Relaxed crystal structures

Ba2MoN2 (P4/nmm), relaxed in r2SCAN:
{"group": "P4/nmm", "origin": 2, "cell": {"a": 3.93, "c": 36.647}, "sites": [["Ba", "2c", 0.25, 0.25, 0.1594], ["Ba", "2c", 0.25, 0.25, 0.4482], ["Ba", "2c", 0.25, 0.25, 0.6648], ["Ba", "2c", 0.25, 0.25, 0.9492], ["Mo", "2c", 0.25, 0.25, 0.2668], ["Mo", "2c", 0.25, 0.25, 0.774], ["N", "2c", 0.25, 0.25, 0.315], ["N", "2c", 0.25, 0.25, 0.8225], ["N", "4f", 0.75, 0.25, 0.246]]}

Ba2MoN2 (C2/m), relaxed in r2SCAN:
{"group": "C2/m", "cell": {"a": 12.222, "b": 5.795, "c": 7.305, "beta": 120.15}, "sites": [["Ba", "4i", 0.4617, 0, 0.2133], ["Ba", "4i", 0.1819, 0, 0.6357], ["Mo", "4i", 0.1323, 0, 0.1334], ["N", "4i", 0.0052, 0, 0.8106], ["N", "4i", 0.2975, 0, 0.3575]]}

Ba2MoN2 (Ibam), relaxed in r2SCAN:
{"group": "Ibam", "cell": {"a": 9.363, "b": 9.747, "c": 5.47}, "sites": [["Ba", "8j", 0.1824, 0.3557, 0], ["Mo", "4a", 0, 0, 0.25], ["N", "8j", 0.1219, 0.0911, 0]]}

Ba2MoN2 (C2/m), relaxed in r2SCAN:
{"group": "C2/m", "cell": {"a": 13.611, "b": 5.928, "c": 9.699, "beta": 142.3}, "sites": [["Ba", "4i", 0.2274, 0, 0.8031], ["Ba", "4i", 0.3954, 0, 0.5792], ["Mo", "4i", 0.0576, 0, 0.9333], ["N", "4i", 0.2753, 0, 0.1687], ["N", "4i", 0.0723, 0, 0.3655]]}

Ba2MoN2 (Cmcm), relaxed in r2SCAN:
{"group": "Cmcm", "cell": {"a": 6.441, "b": 16.463, "c": 4.332}, "sites": [["Ba", "4c", 0, 0.4154, 0.25], ["Ba", "4c", 0, 0.7838, 0.25], ["Mo", "4c", 0, 0.0546, 0.25], ["N", "8g", 0.2348, 0.1151, 0.25]]}

Ba2MoN2 (P63/m), relaxed in r2SCAN:
{"group": "P6_3/m", "cell": {"a": 11.861, "c": 5.714}, "sites": [["Ba", "6h", 0.3903, 0.5077, 0.75], ["Ba", "6h", 0.752, 0.769, 0.75], ["Mo", "6h", 0.4994, 0.7086, 0.25], ["N", "6h", 0.6716, 0.7528, 0.25], ["N", "6h", 0.3822, 0.5163, 0.25]]}

Ba2MoN2 (I4/m), relaxed in r2SCAN:
{"group": "I4/m", "cell": {"a": 12.811, "c": 5.695}, "sites": [["Ba", "8h", 0.1971, 0.1188, 0.5], ["Ba", "8h", 0.0988, 0.3867, 0.5], ["Mo", "8h", 0.0608, 0.1979, 0], ["N", "8h", 0.0953, 0.3366, 0], ["N", "8h", 0.1656, 0.0875, 0]]}

Ba2MoN2 (Pnma), relaxed in r2SCAN:
{"group": "Pnma", "cell": {"a": 6.801, "b": 5.775, "c": 11.387}, "sites": [["Ba", "4c", 0.0554, 0.75, 0.1936], ["Ba", "4c", 0.6884, 0.75, 0.9578], ["Mo", "4c", 0.7731, 0.25, 0.1625], ["N", "4c", 0.0345, 0.25, 0.2414], ["N", "4c", 0.7213, 0.25, 0.0048]]}

Ba2MoN2 (I4/mmm), relaxed in r2SCAN:
{"group": "I4/mmm", "cell": {"a": 4.053, "c": 14.081}, "sites": [["Ba", "4e", 0, 0, 0.3492], ["Mo", "2a", 0, 0, 0], ["N", "4e", 0, 0, 0.1348]]}

Ba2MoN2 (Pmmn), relaxed in r2SCAN:
{"group": "Pmmn", "origin": 2, "cell": {"a": 5.749, "b": 10.301, "c": 11.048}, "sites": [["Ba", "2a", 0.25, 0.25, 0.0803], ["Ba", "2a", 0.25, 0.25, 0.6961], ["Ba", "4e", 0.25, 0.0453, 0.3922], ["Ba", "4e", 0.25, 0.5832, 0.0915], ["Mo", "2b", 0.25, 0.75, 0.5434], ["Mo", "4e", 0.25, 0.6016, 0.7882], ["N", "2b", 0.25, 0.75, 0.3762], ["N", "2b", 0.25, 0.75, 0.9083], ["N", "4e", 0.25, 0.0504, 0.8812], ["N", "4e", 0.25, 0.5733, 0.6141]]}

Ba2MoN2 (P-6), relaxed in r2SCAN:
{"group": "P-6", "cell": {"a": 9.708, "c": 9.935}, "sites": [["Ba", "3j", 0.9512, 0.6316, 0], ["Ba", "3k", 0.9606, 0.6392, 0.5], ["Ba", "6l", 0.0437, 0.3658, 0.2449], ["Mo", "1c", "1/3", "2/3", 0], ["Mo", "1d", "1/3", "2/3", 0.5], ["Mo", "2i", "2/3", "1/3", 0.2577], ["Mo", "2g", 0, 0, 0.1012], ["N", "3j", 0.1389, 0.4844, 0], ["N", "3k", 0.1517, 0.4702, 0.5], ["N", "6l", 0.8589, 0.5188, 0.2563]]}

Ba2MoN2 (P-1), relaxed in r2SCAN:
{"group": "P-1", "cell": {"a": 18.293, "b": 17.429, "c": 5.563, "alpha": 90.88, "beta": 91.11, "gamma": 124.09}, "sites": [["Ba", "2i", 0.2196, 0.1411, 0.1734], ["Ba", "2i", 0.8211, 0.0543, 0.2603], ["Ba", "2i", 1.0141, 0.8399, 0.2786], ["Ba", "2i", 0.6699, 0.1539, 0.2441], ["Ba", "2i", 0.8768, 0.5662, 0.2583], ["Ba", "2i", 0.4766, 0.334, 0.2289], ["Ba", "2i", 0.3843, 0.0467, 0.2314], ["Ba", "2i", 0.9479, 0.3285, 0.243], ["Ba", "2i", 0.7105, 0.6685, 0.2789], ["Ba", "2i", 0.4477, 0.8021, 0.2608], ["Ba", "2i", 0.1768, 0.6182, 0.2485], ["Ba", "2i", 0.3384, 0.513, 0.2444], ["Mo", "2i", 0.1336, 0.2983, 0.2295], ["Mo", "2i", 0.6513, 0.8307, 0.2964], ["Mo", "2i", 0.1917, 0.8201, 0.2507], ["Mo", "2i", 0.6758, 0.356, 0.2483], ["Mo", "2i", 0.02, 0.0668, 0.2053], ["Mo", "2i", 0.0919, 0.0599, 0.5906], ["N", "2i", 0.2453, 0.321, 0.2115], ["N", "2i", 0.6317, 0.9221, 0.2656], ["N", "2i", 0.0811, 0.7108, 0.2703], ["N", "2i", 0.135, 0.4039, 0.2417], ["N", "2i", 0.5564, 0.7109, 0.2716], ["N", "2i", 0.292, 0.8196, 0.2529], ["N", "2i", 0.019, 0.1852, 0.2159], ["N", "2i", 0.7722, 0.8673, 0.3268], ["N", "2i", 0.2034, 0.9308, 0.2235], ["N", "2i", 0.5718, 0.2398, 0.241], ["N", "2i", 0.7812, 0.3659, 0.2495], ["N", "2i", 0.6735, 0.4606, 0.2521]]}

Ba2MoN2 (R-3), relaxed in r2SCAN:
{"group": "R-3", "cell": {"a": 16.145, "c": 12.07}, "sites": [["Ba", "18f", 0.2179, 0.3095, 0.9895], ["Ba", "18f", 0.0555, 0.1795, 0.3153], ["Mo", "18f", 0.9688, 0.8922, 0.1059], ["N", "18f", 0.9447, 0.8239, 0.233], ["N", "18f", 0.0449, 0.1574, 0.0599]]}

Ba2MoN2 (I-4), relaxed in r2SCAN:
{"group": "I-4", "cell": {"a": 14.159, "c": 6.896}, "sites": [["Ba", "8g", 0.3062, 0.0018, 0.9831], ["Ba", "8g", 0.1572, 0.1558, 0.5604], ["Mo", "8g", 0.091, 0.0235, 0.1446], ["N", "8g", 0.109, 0.0301, 0.8483], ["N", "8g", 0.1942, 0.0203, 0.3004]]}

Ba2MoN2 (P-1), relaxed in r2SCAN:
{"group": "P-1", "cell": {"a": 8.44, "b": 40.801, "c": 5.631, "alpha": 91.88, "beta": 89.78, "gamma": 93.44}, "sites": [["Ba", "2i", 0.9497, 0.037, 0.1936], ["Ba", "2i", 0.3312, 0.0726, 0.6025], ["Ba", "2i", 0.8548, 0.103, 0.6688], ["Ba", "2i", 0.5607, 0.1148, 0.1508], ["Ba", "2i", 0.4815, 0.2158, 0.1823], ["Ba", "2i", 0.937, 0.1852, 0.1772], ["Ba", "2i", 0.2442, 0.1679, 0.6686], ["Ba", "2i", 0.8656, 0.2487, 0.6909], ["Ba", "2i", 0.4103, 0.2798, 0.6981], ["Ba", "2i", 0.1023, 0.2961, 0.2021], ["Ba", "2i", 0.032, 0.3947, 0.2254], ["Ba", "2i", 0.4864, 0.3629, 0.2174], ["Ba", "2i", 0.7946, 0.3471, 0.714], ["Ba", "2i", 0.4163, 0.4268, 0.7325], ["Ba", "2i", 0.9619, 0.4586, 0.7405], ["Ba", "2i", 0.6535, 0.4744, 0.2439], ["Mo", "2i", 0.375, 0.036, 0.0387], ["Mo", "2i", 0.4102, 0.9844, 0.7054], ["Mo", "2i", 0.6556, 0.0172, 0.7551], ["Mo", "2i", 0.1402, 0.1141, 0.1524], ["Mo", "2i", 0.6569, 0.1731, 0.672], ["Mo", "2i", 0.6903, 0.2918, 0.2009], ["Mo", "2i", 0.2065, 0.3512, 0.7149], ["Mo", "2i", 0.242, 0.4703, 0.243], ["N", "2i", 0.6158, 0.0501, 0.0057], ["N", "2i", 0.2479, 0.0736, 0.1145], ["N", "2i", 0.9242, 0.112, 0.1738], ["N", "2i", 0.2453, 0.1546, 0.1638], ["N", "2i", 0.5407, 0.21, 0.6818], ["N", "2i", 0.875, 0.1773, 0.6777], ["N", "2i", 0.557, 0.1316, 0.6558], ["N", "2i", 0.8047, 0.2547, 0.1922], ["N", "2i", 0.4715, 0.288, 0.1991], ["N", "2i", 0.7954, 0.3327, 0.2112], ["N", "2i", 0.0929, 0.3884, 0.7238], ["N", "2i", 0.4253, 0.3548, 0.716], ["N", "2i", 0.1011, 0.3103, 0.7049], ["N", "2i", 0.3554, 0.433, 0.2341], ["N", "2i", 0.0232, 0.4667, 0.2417], ["N", "2i", 0.3475, 0.5111, 0.2531]]}

Ba2MoN2 (P63/m), relaxed in r2SCAN+rVV10:
{"group": "P6_3/m", "cell": {"a": 11.71, "c": 5.707}, "sites": [["Ba", "6h", 0.3897, 0.5093, 0.75], ["Ba", "6h", 0.7521, 0.7737, 0.75], ["Mo", "6h", 0.5013, 0.7095, 0.25], ["N", "6h", 0.6758, 0.7542, 0.25], ["N", "6h", 0.383, 0.5146, 0.25]]}

Ba2MoN2 (R-3), relaxed in r2SCAN+rVV10:
{"group": "R-3", "cell": {"a": 16.063, "c": 11.937}, "sites": [["Ba", "18f", 0.2188, 0.3098, 0.9901], ["Ba", "18f", 0.0553, 0.1801, 0.3179], ["Mo", "18f", 0.9689, 0.8919, 0.1069], ["N", "18f", 0.9451, 0.8238, 0.2357], ["N", "18f", 0.0449, 0.158, 0.0606]]}

Ba2MoN2 (P-1), relaxed in r2SCAN+rVV10:
{"group": "P-1", "cell": {"a": 8.329, "b": 40.328, "c": 5.645, "alpha": 91.84, "beta": 89.78, "gamma": 93.46}, "sites": [["Ba", "2i", 0.9512, 0.0368, 0.1953], ["Ba", "2i", 0.3316, 0.0731, 0.6021], ["Ba", "2i", 0.8537, 0.1023, 0.673], ["Ba", "2i", 0.5636, 0.1153, 0.1538], ["Ba", "2i", 0.4768, 0.2159, 0.1843], ["Ba", "2i", 0.9367, 0.1867, 0.1801], ["Ba", "2i", 0.2394, 0.1692, 0.6709], ["Ba", "2i", 0.8693, 0.2496, 0.6933], ["Ba", "2i", 0.4093, 0.2793, 0.6997], ["Ba", "2i", 0.1061, 0.2958, 0.2035], ["Ba", "2i", 0.0273, 0.3944, 0.2261], ["Ba", "2i", 0.4867, 0.3642, 0.2188], ["Ba", "2i", 0.7903, 0.348, 0.7154], ["Ba", "2i", 0.4208, 0.4275, 0.7332], ["Ba", "2i", 0.9614, 0.4576, 0.7405], ["Ba", "2i", 0.6577, 0.4739, 0.244], ["Mo", "2i", 0.3774, 0.036, 0.0373], ["Mo", "2i", 0.4089, 0.984, 0.7063], ["Mo", "2i", 0.6583, 0.0174, 0.7521], ["Mo", "2i", 0.14, 0.1148, 0.1537], ["Mo", "2i", 0.6566, 0.1735, 0.6747], ["Mo", "2i", 0.6898, 0.2922, 0.2027], ["Mo", "2i", 0.2063, 0.3515, 0.7162], ["Mo", "2i", 0.2419, 0.4703, 0.2432], ["N", "2i", 0.6223, 0.051, -0.0007], ["N", "2i", 0.2498, 0.0742, 0.1131], ["N", "2i", 0.9216, 0.1125, 0.1797], ["N", "2i", 0.2457, 0.1558, 0.1657], ["N", "2i", 0.539, 0.2108, 0.6841], ["N", "2i", 0.8774, 0.1777, 0.6808], ["N", "2i", 0.5557, 0.1315, 0.6584], ["N", "2i", 0.8057, 0.2547, 0.1942], ["N", "2i", 0.4683, 0.2883, 0.2009], ["N", "2i", 0.7962, 0.3336, 0.2127], ["N", "2i", 0.0912, 0.3891, 0.7248], ["N", "2i", 0.4279, 0.3552, 0.7174], ["N", "2i", 0.0996, 0.3101, 0.7063], ["N", "2i", 0.357, 0.4327, 0.2346], ["N", "2i", 0.0203, 0.4666, 0.2419], ["N", "2i", 0.3486, 0.5117, 0.2532]]}
